Relaxed structures from a DFT study of the Σ7 (321)[-111] symmetric tilt grain boundary in diamond-cubic Ge

They can include metastable forms and reference structures, such as a clean host or a free molecule. Learned potentials proposed many of the starting structures, and made any amorphous part.

One form of the boundary (Ge80), relaxed in r2SCAN:
80
Lattice="6.5548 6.1315 0 -3.2774 6.1315 0 0 0 30.5058" pbc="T T T"
Ge 2.084 2.788 0.448
Ge 1.261 8.985 0.436
Ge -1.199 4.957 1.203
Ge 1.261 4.971 1.213
Ge -2.022 7.152 1.921
Ge 5.353 7.237 1.882
Ge 2.074 9.417 2.715
Ge 4.522 9.383 2.777
Ge 4.561 5.517 3.428
Ge 2.101 5.408 3.478
Ge -1.213 7.582 4.183
Ge 1.257 7.597 4.155
Ge 1.213 3.626 4.946
Ge -1.211 3.699 5.095
Ge 5.391 5.994 5.703
Ge -1.985 5.917 5.826
Ge 2.232 8.035 6.345
Ge 4.616 8.127 6.742
Ge 1.241 10.185 6.85
Ge 2.145 3.328 7.162
Ge -1.175 7.052 7.903
Ge 1.233 6.887 8.245
Ge 2.081 4.781 9.087
Ge 4.51 4.597 9.195
Ge 4.459 8.516 9.37
Ge 2.019 8.539 9.848
Ge -2.009 6.486 10.215
Ge 5.39 6.483 10.39
Ge -1.295 4.208 10.924
Ge 1.13 4.192 11.214
Ge 2.048 2.007 11.873
Ge 1.218 8.101 12.065
Ge 2.023 5.908 12.736
Ge 4.492 5.978 12.65
Ge 4.472 9.896 13.274
Ge 2.031 9.927 13.447
Ge 1.192 1.546 14.139
Ge 5.287 7.739 14.159
Ge -1.248 5.477 14.852
Ge 1.208 5.486 14.993
Ge 2.016 3.278 15.689
Ge 1.194 9.475 15.701
Ge 2.016 7.292 16.466
Ge 4.477 7.306 16.456
Ge -2.075 5.026 17.135
Ge 5.299 5.111 17.174
Ge 1.204 2.846 17.968
Ge -1.244 2.88 18.03
Ge -1.284 6.746 18.681
Ge 1.176 6.855 18.731
Ge 2.021 4.666 19.408
Ge 4.491 4.681 19.436
Ge 2.065 8.637 20.199
Ge 4.488 8.564 20.348
Ge -2.113 6.269 20.956
Ge 5.263 6.346 21.079
Ge 1.046 4.228 21.598
Ge -1.339 4.136 21.995
Ge 2.037 2.078 22.103
Ge 1.132 8.935 22.415
Ge 4.453 5.211 23.156
Ge 2.045 5.376 23.498
Ge 1.197 7.482 24.34
Ge -1.233 7.666 24.448
Ge -1.182 3.747 24.623
Ge 1.258 3.724 25.101
Ge 5.287 5.777 25.468
Ge -2.113 5.78 25.643
Ge 4.573 8.055 26.177
Ge 2.148 8.071 26.466
Ge 1.23 10.256 27.126
Ge 2.06 4.162 27.318
Ge -1.215 6.285 27.903
Ge 1.254 6.355 27.989
Ge -1.194 2.367 28.527
Ge 1.247 2.336 28.7
Ge -2.01 4.524 29.412
Ge 2.085 10.717 29.392
Ge 4.525 6.786 30.105
Ge 2.069 6.777 30.246

One form of the boundary (Ge170), relaxed in r2SCAN:
170
Lattice="9.8323 0 0 3.2774 12.263 0 0 0 32.4573" pbc="T T T"
Ge 2.916 7.87 0.074
Ge 3.764 1.652 0.193
Ge 6.224 1.743 0.175
Ge 10.296 7.86 0.197
Ge 2.947 3.866 0.87
Ge 10.321 3.897 0.902
Ge 7.002 10.004 0.899
Ge 9.452 10.06 0.919
Ge 3.765 12.227 1.596
Ge 7.041 6.087 1.662
Ge 9.497 6.083 1.7
Ge 6.226 12.176 1.746
Ge 3.724 8.303 2.331
Ge 9.507 2.132 2.396
Ge 6.172 8.257 2.411
Ge 7.039 2.177 2.474
Ge 2.883 10.5 3.04
Ge 3.799 4.311 3.115
Ge 10.274 10.503 3.191
Ge 6.235 4.371 3.259
Ge 2.938 6.5 3.789
Ge 6.243 0.438 4.039
Ge 10.308 6.53 3.99
Ge 3.771 0.342 4.07
Ge 10.416 2.619 4.617
Ge 9.392 8.727 4.643
Ge 3.026 2.59 4.672
Ge 6.952 8.684 4.7
Ge 3.69 10.904 5.265
Ge 9.469 4.723 5.454
Ge 7.039 4.789 5.617
Ge 6.121 10.82 5.567
Ge 3.813 6.892 6.011
Ge 9.67 0.92 6.187
Ge 7.239 1.028 6.259
Ge 6.241 6.993 6.359
Ge 2.831 8.995 6.585
Ge 3.926 2.999 6.924
Ge 10.271 9.164 6.855
Ge 6.322 3.11 7.322
Ge 2.901 5.151 7.411
Ge 10.357 4.397 7.704
Ge 10.706 11.411 7.74
Ge 5.901 10.444 8.046
Ge 10.318 1.955 8.422
Ge 3.347 10.436 8.403
Ge 6.807 8.135 8.566
Ge 2.894 1.854 8.825
Ge 9.298 8.097 8.843
Ge 10.161 5.916 9.598
Ge 6.998 11.954 9.575
Ge 2.783 5.767 9.753
Ge 9.429 11.786 9.753
Ge 6.066 3.498 10.005
Ge 3.603 3.554 10.43
Ge 2.735 9.642 10.567
Ge 10.111 9.627 10.59
Ge 9.406 1.418 10.809
Ge 6.131 7.517 10.922
Ge 6.946 1.423 11.017
Ge 3.711 7.502 11.149
Ge 6.875 5.267 11.629
Ge 9.31 5.305 11.794
Ge 3.618 11.516 11.828
Ge 6.087 11.452 11.813
Ge 10.207 3.107 12.447
Ge 6.876 9.237 12.562
Ge 2.829 3.073 12.674
Ge 9.304 9.204 12.789
Ge 6.11 0.96 13.313
Ge 3.647 0.883 13.378
Ge 2.802 7.02 13.379
Ge 10.162 7.003 13.372
Ge 6.076 4.857 13.996
Ge 10.185 11.046 14.149
Ge 12.643 11.037 14.097
Ge 3.63 4.845 14.158
Ge 9.376 2.667 14.746
Ge 6.92 2.696 14.832
Ge 6.047 8.79 14.842
Ge 3.596 8.814 14.856
Ge 0.352 0.502 15.585
Ge 2.813 0.453 15.647
Ge 6.892 6.602 15.577
Ge 9.354 6.591 15.63
Ge 10.194 4.393 16.302
Ge 2.814 4.403 16.426
Ge 6.886 10.52 16.404
Ge 9.346 10.611 16.422
Ge 3.658 2.203 17.148
Ge 6.108 2.259 17.128
Ge 2.789 8.366 17.131
Ge 10.163 8.397 17.099
Ge 9.345 0.036 17.825
Ge 3.613 6.18 17.929
Ge 6.068 6.176 17.891
Ge 6.884 0.087 17.975
Ge 6.937 4.006 18.64
Ge 9.386 3.96 18.559
Ge 3.602 10.131 18.625
Ge 6.07 10.086 18.703
Ge 10.227 1.763 19.269
Ge 9.31 7.952 19.344
Ge 2.836 1.76 19.419
Ge 6.874 7.892 19.488
Ge 10.171 5.763 20.018
Ge 2.802 5.733 20.218
Ge 6.867 11.825 20.268
Ge 9.339 11.921 20.299
Ge 2.694 9.644 20.846
Ge 3.718 3.536 20.872
Ge 6.158 3.579 20.928
Ge 10.083 9.673 20.901
Ge 9.42 1.359 21.494
Ge 3.641 7.54 21.682
Ge 6.989 1.443 21.796
Ge 6.071 7.474 21.845
Ge 9.296 5.371 22.239
Ge 3.44 11.343 22.415
Ge 5.871 11.235 22.488
Ge 6.868 5.27 22.588
Ge 10.279 3.268 22.814
Ge 2.838 3.099 23.084
Ge 9.184 9.264 23.152
Ge 10.209 7.112 23.64
Ge 6.787 9.153 23.551
Ge 2.753 7.866 23.932
Ge 2.404 0.852 23.969
Ge 7.209 1.819 24.275
Ge 9.762 1.827 24.631
Ge 2.791 10.308 24.651
Ge 6.303 4.128 24.794
Ge 3.812 4.166 25.072
Ge 10.215 10.409 25.054
Ge 6.111 0.309 25.804
Ge 2.949 6.347 25.827
Ge 3.681 0.477 25.981
Ge 10.327 6.496 25.981
Ge 7.044 8.765 26.234
Ge 9.507 8.709 26.659
Ge 2.998 2.636 26.818
Ge 10.375 2.621 26.796
Ge 3.704 10.845 27.037
Ge 6.979 4.746 27.151
Ge 6.163 10.84 27.246
Ge 9.399 4.761 27.378
Ge 6.234 6.996 27.858
Ge 7.023 0.811 28.041
Ge 3.8 6.958 28.022
Ge 9.492 0.747 28.057
Ge 2.902 9.156 28.676
Ge 6.234 3.026 28.791
Ge 10.28 9.19 28.902
Ge 3.806 3.059 29.018
Ge 7 11.303 29.542
Ge 10.308 5.243 29.608
Ge 2.948 5.26 29.6
Ge 9.463 11.38 29.607
Ge 7.034 7.406 30.225
Ge 0.467 1.226 30.326
Ge 2.925 1.217 30.378
Ge 9.48 7.418 30.386
Ge 3.734 9.596 30.974
Ge 9.514 3.449 31.084
Ge 7.062 3.473 31.07
Ge 6.19 9.567 31.06
Ge 6.218 5.661 31.806
Ge 12.758 11.761 31.814
Ge 3.756 5.672 31.859
Ge 10.296 11.81 31.876

The cleaved cell (Ge80, net moment 0.3 μB), relaxed in r2SCAN with forces of up to 0.15 eV/Å left:
80
Lattice="6.5548 6.1315 0 -3.2774 6.1315 0 0 0 43.5058" pbc="T T F"
Ge 0.156 6.834 6.699
Ge 4.471 8.651 7.501
Ge 4.231 4.594 7.639
Ge 1.875 5.244 7.582
Ge 1.915 8.339 7.94
Ge -1.79 6.385 8.564
Ge 5.419 6.555 8.599
Ge -1.377 4.078 9.397
Ge 1.104 4.108 9.608
Ge 2.039 1.928 10.295
Ge 1.204 8.166 10.313
Ge 4.548 5.967 10.933
Ge 2.053 5.93 11.037
Ge 4.505 9.887 11.733
Ge 2.05 9.907 11.789
Ge 5.295 7.697 12.542
Ge 1.203 1.546 12.561
Ge -1.223 5.472 13.277
Ge 1.244 5.518 13.338
Ge 2.034 3.29 14.077
Ge 1.217 9.479 14.061
Ge 2.043 7.291 14.85
Ge 4.505 7.295 14.848
Ge -2.038 5.037 15.554
Ge 5.329 5.095 15.564
Ge -1.208 2.873 16.426
Ge 1.245 2.868 16.368
Ge -1.247 6.756 17.089
Ge 1.21 6.862 17.124
Ge 2.06 4.672 17.819
Ge 4.533 4.685 17.841
Ge 2.109 8.632 18.601
Ge 4.531 8.57 18.749
Ge -2.062 6.279 19.37
Ge 5.309 6.347 19.488
Ge 1.088 4.233 20.015
Ge -1.296 4.134 20.403
Ge 2.089 2.083 20.52
Ge 1.184 8.93 20.828
Ge 4.496 5.21 21.564
Ge 2.092 5.378 21.914
Ge 1.241 7.478 22.759
Ge -1.185 7.662 22.862
Ge -1.147 3.738 23.041
Ge 1.298 3.722 23.506
Ge 5.324 5.782 23.887
Ge -2.078 5.783 24.054
Ge 4.597 8.052 24.605
Ge 2.177 8.077 24.893
Ge 1.254 10.263 25.542
Ge 2.089 4.173 25.727
Ge -1.192 6.289 26.323
Ge 1.269 6.357 26.409
Ge -1.171 2.36 26.968
Ge 1.271 2.348 27.102
Ge -1.993 4.523 27.826
Ge 2.103 10.716 27.819
Ge 4.523 6.772 28.547
Ge 2.078 6.779 28.673
Ge 2.09 2.802 29.362
Ge 1.274 8.988 29.375
Ge -1.186 4.949 30.127
Ge 1.272 4.978 30.151
Ge -2.063 7.149 30.771
Ge 5.326 7.217 30.852
Ge 2.107 9.428 31.661
Ge 4.568 9.396 31.734
Ge 2.074 5.418 32.451
Ge 4.553 5.475 32.454
Ge -1.267 7.583 33.005
Ge 1.184 7.632 33.032
Ge 1.246 3.609 33.937
Ge -1.301 3.65 34.116
Ge 5.451 6.209 34.728
Ge -1.827 6.008 34.781
Ge 1.587 7.856 35.45
Ge 1.253 10.286 35.672
Ge 4.41 8.192 35.934
Ge 2.405 3.211 36.137
Ge -0.441 6.914 36.807

The cleaved cell (Ge80), relaxed in r2SCAN with forces of up to 0.19 eV/Å left:
80
Lattice="6.5548 6.1315 0 -3.2774 6.1315 0 0 0 43.5058" pbc="T T F"
Ge 1.608 5.498 6.674
Ge 3.856 4.509 7.243
Ge 1.838 8.245 7.436
Ge -1.958 6.478 7.771
Ge 4.218 8.485 8.008
Ge 5.334 6.295 8.243
Ge -1.237 4.349 8.94
Ge 1.298 4.258 8.967
Ge 1.985 1.93 9.642
Ge 1.18 8.101 9.858
Ge 2.029 5.933 10.623
Ge 4.483 5.954 10.588
Ge 4.498 9.887 11.245
Ge 2.041 9.889 11.304
Ge 1.224 1.581 11.989
Ge 5.331 7.726 12.066
Ge -1.239 5.513 12.771
Ge 1.21 5.497 12.883
Ge 2.039 3.288 13.565
Ge 1.213 9.458 13.581
Ge 2.047 7.289 14.356
Ge 4.504 7.295 14.359
Ge -2.05 5.043 15.051
Ge 5.332 5.1 15.058
Ge -1.203 2.886 15.916
Ge 1.242 2.855 15.859
Ge -1.241 6.759 16.584
Ge 1.214 6.854 16.629
Ge 2.068 4.668 17.304
Ge 4.533 4.678 17.333
Ge 2.12 8.634 18.09
Ge 4.535 8.571 18.242
Ge -2.061 6.275 18.865
Ge 5.315 6.347 18.972
Ge 1.095 4.23 19.503
Ge -1.287 4.137 19.893
Ge 2.098 2.083 20.005
Ge 1.19 8.931 20.311
Ge 4.506 5.21 21.05
Ge 2.102 5.373 21.401
Ge 1.253 7.476 22.239
Ge -1.173 7.659 22.347
Ge -1.136 3.738 22.526
Ge 1.308 3.716 22.993
Ge 5.332 5.781 23.374
Ge -2.07 5.783 23.538
Ge 4.605 8.053 24.088
Ge 2.186 8.079 24.373
Ge 1.26 10.262 25.03
Ge 2.096 4.167 25.215
Ge -1.181 6.289 25.807
Ge 1.28 6.356 25.882
Ge -1.163 2.36 26.453
Ge 1.278 2.343 26.595
Ge -1.989 4.525 27.307
Ge 2.111 10.713 27.308
Ge 4.541 6.774 28.036
Ge 2.092 6.778 28.141
Ge 2.103 2.799 28.858
Ge 1.281 8.975 28.856
Ge -1.188 4.956 29.607
Ge 1.266 4.983 29.606
Ge -2.034 7.155 30.298
Ge 5.35 7.216 30.345
Ge 2.11 9.396 31.142
Ge 4.564 9.396 31.207
Ge 2.08 5.42 31.89
Ge 4.544 5.449 31.89
Ge -1.233 7.597 32.556
Ge 1.224 7.612 32.585
Ge 1.239 3.644 33.376
Ge -1.248 3.605 33.575
Ge -2 5.932 34.211
Ge 5.326 6.05 34.209
Ge 2.085 7.893 34.913
Ge 1.074 10.121 35.158
Ge 4.588 8.129 35.401
Ge 2.018 3.801 35.758
Ge -0.784 7.265 35.939
Ge 1.313 6.287 36.832
